Orthorhombic Ca2Pt2Li from first principles

This crystal was derived from Ca2Pt2Zn (Immm; itself a constructed crystal) by replacing Zn by Li.

Structure relaxed by r2SCAN in a DFT program. Relaxed separately: PBEsol and the machine-learned potential PET-OMat-S.

Computing times, on virtual CPUs of a shared AMD EPYC server
Method | k-points | One run
r2SCAN | 11×11×11 | 1.9 min on 1 CPU
PBEsol | 11×11×11 | 78 s on 1 CPU
r2SCAN+SOC | 11×11×11 | 2.1 min on 2 CPUs
HISS+SOC | 9×9×9 | 2 min on 16 CPUs
PET-OMat-S | n/a | under 1 s on 1 CPU
One run is the wall time to compute the 5-atom cell from scratch, at fixed geometry with those k-points, plus any analysis of its bands, orbitals and charges, which differs between methods.

The density of states is a broadened average over interpolated bands, and can be 20% or more from the value at the Fermi level itself.

Orthorhombic, Immm (No. 71), with a = 4.243 Å, b = 5.667 Å, c = 8.628 Å
Ca 4i (0, 0, 0.302)
Li 2b (1/2, 0, 0)
Pt 4g (0, 0.259, 0)

At 0 K, PBEsol finds no imaginary vibration at the zone centre.

Property | r2SCAN | PBEsol | PET-OMat-S
Formation energy (eV/atom) | −0.886 | −0.779 | −0.840
Volume per atom (Å³) | 20.75 | 20.29 | 21.15
Bulk modulus (GPa) | 70 | 71 | 66
Density of states at E_F (states/eV per atom) | 0.32 | 0.34 | n/a
Shear modulus (GPa) | 31 | 32 | 30
Debye temperature from elasticity (K) | 246 | 247 | 240
Highest phonon at Γ (cm⁻¹) | n/a | 443 | 428

It has no band gap in r2SCAN. It has none in HISS+SOC either.